Relaxed point defects in Bi14WO24 (P1)

Each is one defect in a periodic cell, named by the atoms that it adds and removes. Nearby atoms may have rearranged, and its site needn't be the most stable one. Unless it was free, the lattice is the bulk crystal's, which may come from another functional.

One interstitial Cl atom (Bi28ClO48W2, charge -1), loosely relaxed in r2SCAN:
79
Lattice="-4.4464 4.3533 -8.6187 4.3207 -4.4281 -8.6546 -8.7793 -8.8181 -0.0147" pbc="T T T"
O -1.189 -1.31 -15.959
O -8.353 -6.966 -15.234
O -4.144 -2.487 -15.188
Bi -6.638 -7.942 -14.385
Bi -5.057 -4.282 -14.369
Bi -3.161 -0.718 -14.368
O -7.775 -9.146 -13.089
O -6.306 -3.193 -13.056
O -1.915 -1.847 -13.102
O -6.234 -6.277 -12.959
O -1.906 1.186 -12.951
O -3.431 -4.735 -12.906
O -4.738 -0.317 -12.895
Bi -7.503 -5.239 -11.628
Bi -2.334 -3.46 -11.622
Bi -5.879 -1.57 -11.616
Bi -0.632 0.054 -11.64
Bi -5.737 -10.426 -11.547
Bi -4.01 -6.932 -11.371
Bi -4.009 1.848 -11.35
O -8.403 -7.027 -10.795
O -4.147 -2.593 -10.806
O -8.426 -2.466 -10.665
O 0.577 -1.934 -10.293
O -11.574 -5.45 -10.084
O -5.072 -8.472 -9.993
O -2.435 -7.978 -9.998
O -5.645 -5.814 -10.013
O -2.978 -5.343 -10.038
O -5.273 0.437 -10.019
O -2.571 0.669 -10.028
W -8.357 -2.742 -8.899
O -6.046 -11.362 -8.786
Bi -6.494 -7.378 -8.683
Bi -10.269 -6.582 -8.655
O 0.689 -4.503 -8.7
Bi -4.504 -4.37 -8.679
Cl -1.744 -2.699 -8.681
W 0.943 -2.724 -8.715
Bi -6.566 1.668 -8.665
Bi -3.514 -9.41 -8.622
Bi -1.536 -6.387 -8.649
O -8.721 -4.465 -8.575
Bi -3.799 -0.6 -8.637
O -6.688 -2.372 -8.375
O -9.554 -1.681 -8.106
O -5.079 -8.466 -7.31
O -2.444 -7.965 -7.298
O -5.616 -5.826 -7.339
O -11.562 -5.41 -7.285
O -2.97 -5.317 -7.297
O -2.581 0.712 -7.3
O 0.623 -1.873 -7.163
O -5.281 0.437 -7.244
O -8.448 -6.919 -6.561
O -4.095 -2.516 -6.505
Bi -4.038 1.929 -5.967
Bi -4.037 -6.878 -5.942
Bi -5.741 -10.392 -5.804
Bi -7.483 -5.168 -5.775
Bi -2.292 -3.419 -5.727
Bi -5.837 -1.516 -5.715
Bi -0.61 0.096 -5.694
O -4.674 -9.136 -4.451
O -6.191 -6.253 -4.508
O -7.666 -9.14 -4.397
O -3.363 -4.699 -4.421
O -4.7 -0.291 -4.42
O -9 -4.724 -4.253
O -1.842 -1.776 -4.301
O -1.786 1.191 -4.285
O -6.246 -3.122 -4.227
Bi -6.54 -7.923 -3.079
Bi -4.97 -4.236 -2.955
Bi -3.069 -0.676 -2.982
O -8.258 -6.977 -2.144
O -3.953 -2.507 -2.139
O -1.092 -1.235 -1.402
Bi -8.65 -8.696 -0.102

One interstitial Cl atom (Bi28ClO48W2, charge +1), loosely relaxed in r2SCAN:
79
Lattice="-4.4464 4.3533 -8.6187 4.3207 -4.4281 -8.6546 -8.7793 -8.8181 -0.0147" pbc="T T T"
O -1.252 -1.437 -15.943
O -8.452 -6.952 -15.163
O -4.011 -2.62 -15.197
Bi -3.043 -0.853 -14.509
Bi -6.665 -7.872 -14.377
Bi -5.011 -4.359 -14.356
O -1.827 -1.876 -13.111
O -7.68 -9.096 -13.015
O -3.293 -4.799 -13.044
O -6.193 -3.267 -12.999
O -4.684 -9.108 -12.852
O -6.199 -6.226 -12.944
O -1.832 1.323 -12.786
Bi -2.266 -3.449 -11.691
Bi -5.818 -1.508 -11.684
Bi -5.828 -10.355 -11.575
Bi -7.435 -5.124 -11.609
Bi -0.551 0.154 -11.55
Bi -4.05 -6.884 -11.319
Bi -3.838 1.997 -11.34
O -3.954 -2.359 -10.907
O -8.343 -6.919 -10.777
O -8.129 -2.416 -10.643
O -0.007 -2.872 -10.272
O -2.463 -8.046 -10.056
O -5.572 -5.616 -10.071
O -5.155 -8.349 -9.965
O -11.605 -5.299 -10.036
O -5.064 0.279 -10.018
O -2.425 0.864 -9.974
O -2.91 -5.389 -9.878
W -8.433 -2.582 -8.883
Bi -4.464 -13.16 -8.663
Bi -6.508 -7.174 -8.666
Bi -3.487 -0.565 -8.692
Bi -6.442 1.428 -8.684
Bi -3.581 -9.372 -8.641
Bi -1.439 -6.493 -8.632
Bi -10.175 -6.422 -8.575
Bi -4.342 -4.298 -8.597
W 0.482 -3.106 -8.567
Cl 0.238 -0.459 -8.627
O 0.575 -4.891 -8.541
O -8.68 -4.316 -8.509
O -9.873 -1.612 -8.441
O 2.209 -2.725 -8.332
O -6.982 -1.994 -8.031
O -2.571 -7.91 -7.298
O -5.365 -5.713 -7.312
O -11.647 -5.328 -7.283
O -5.007 0.365 -7.315
O -5.225 -8.427 -7.236
O -2.585 -4.979 -7.245
O -2.387 0.803 -7.215
O -0.651 -2.811 -7.114
O -3.844 -2.529 -6.563
O -8.484 -6.799 -6.519
Bi -3.928 1.868 -5.913
Bi -5.794 -10.34 -5.769
Bi -4.135 -7.05 -5.826
Bi -7.467 -5.072 -5.711
Bi -2.214 -3.543 -5.687
Bi -5.702 -1.526 -5.708
Bi -0.557 0.174 -5.712
O -0.572 -4.61 -4.719
O -4.635 -9.016 -4.54
O -6.204 -6.276 -4.524
O -1.778 -1.886 -4.424
O -4.557 -0.253 -4.442
O -3.307 -4.685 -4.336
O -6.174 -3.197 -4.325
O -1.793 1.243 -4.319
O -7.693 -9.087 -4.194
Bi -3.015 -0.786 -2.994
Bi -6.609 -7.807 -2.928
Bi -5.016 -4.268 -2.93
O -8.357 -6.853 -2.082
O -4.036 -2.511 -2.138
O -1.051 -1.37 -1.358

One interstitial Cl atom (Bi28ClO48W2, atomic moments summing to 0.9 μB), loosely relaxed in r2SCAN:
79
Lattice="-4.4464 4.3533 -8.6187 4.3207 -4.4281 -8.6546 -8.7793 -8.8181 -0.0147" pbc="T T T"
O -1.201 -1.436 -15.943
O -8.453 -6.987 -15.165
O -4.018 -2.604 -15.201
Bi -3.077 -0.822 -14.465
Bi -6.647 -7.885 -14.378
Bi -4.996 -4.356 -14.366
O -1.856 -1.848 -13.089
O -7.674 -9.098 -13.013
O -3.338 -4.778 -12.996
O -6.176 -3.274 -13.002
O -4.704 -9.115 -12.892
O -6.191 -6.241 -12.939
O -1.844 1.295 -12.839
Bi -2.251 -3.463 -11.673
Bi -5.834 -10.349 -11.589
Bi -7.445 -5.122 -11.635
Bi -5.785 -1.548 -11.633
Bi -0.567 0.148 -11.574
Bi -4.055 -6.885 -11.346
Bi -3.868 1.989 -11.338
O -8.391 -6.898 -10.807
O -3.931 -2.408 -10.801
O -8.162 -2.464 -10.616
O 0.065 -2.829 -10.375
O -5.537 -5.647 -10.079
O -5.197 -8.371 -10.022
O -2.5 -8.045 -10.034
O -11.577 -5.313 -10.036
O -5.063 0.283 -10.008
O -2.421 0.847 -9.982
O -2.868 -5.363 -9.95
W -8.528 -2.623 -8.87
Bi -3.622 -9.401 -8.676
Bi -6.526 -7.184 -8.682
O 0.693 -4.93 -8.716
W 0.595 -3.142 -8.687
Bi -3.493 -0.574 -8.69
Cl 0.268 -0.457 -8.663
Bi -6.441 1.461 -8.669
Bi -4.428 -13.161 -8.645
Bi -1.468 -6.512 -8.643
Bi -10.166 -6.447 -8.598
Bi -4.328 -4.331 -8.615
O -8.525 -4.369 -8.467
O -10.127 -1.892 -8.532
O 2.316 -2.708 -8.429
O -7.254 -1.775 -7.959
O -5.225 -8.404 -7.273
O -2.54 -7.985 -7.305
O -5.427 -5.704 -7.303
O -11.6 -5.335 -7.267
O -2.693 -5.153 -7.28
O -0.524 -2.879 -7.273
O -5.011 0.354 -7.307
O -2.386 0.8 -7.229
O -3.94 -2.561 -6.59
O -8.433 -6.838 -6.524
Bi -4.098 -7.006 -5.886
Bi -3.918 1.86 -5.923
Bi -5.777 -10.344 -5.784
Bi -7.447 -5.089 -5.735
Bi -2.213 -3.544 -5.666
Bi -5.699 -1.544 -5.729
Bi -0.551 0.15 -5.707
O -4.61 -9.036 -4.558
O -0.431 -4.685 -4.552
O -6.18 -6.269 -4.522
O -1.739 -1.829 -4.36
O -4.561 -0.277 -4.45
O -1.786 1.254 -4.356
O -3.287 -4.769 -4.304
O -6.145 -3.214 -4.331
O -7.691 -9.095 -4.206
Bi -4.983 -4.299 -2.955
Bi -3.013 -0.781 -2.974
Bi -6.604 -7.808 -2.945
O -3.971 -2.565 -2.173
O -8.339 -6.836 -2.115
O -1.023 -1.362 -1.36
